Relaxed point defects in CaSn2Bi2 (R-3m)

Each is one defect in a periodic cell, named by the atoms that it adds and removes. Nearby atoms may have rearranged, and its site needn't be the most stable one. Unless it was free, the lattice is the bulk crystal's, which may come from another functional.

One interstitial H atom (Bi6Ca3HSn6), relaxed in r2SCAN with the lattice free:
16
Lattice="0 7.7184 0.0051 -6.704 -11.5777 -0.0073 0.0006 -2.5662 9.5805" pbc="T T T"
H -2.231 1.277 0.406
Bi -6.561 -8.922 2.064
Bi -4.606 -5.063 2.067
Bi -2.231 -1.409 2.12
Sn -2.231 1.337 3.498
Sn -6.692 -6.434 3.721
Sn -4.475 -2.574 3.724
Sn -2.231 -4.016 5.829
Sn -6.594 -11.517 5.853
Sn -4.572 -7.658 5.855
Bi -2.231 -1.306 7.092
Bi -4.458 -5.146 7.554
Bi -0.004 2.572 7.559
Ca -4.15 -2.385 9.563
Ca -0.312 -2.385 9.563
Ca -2.231 0.927 9.581
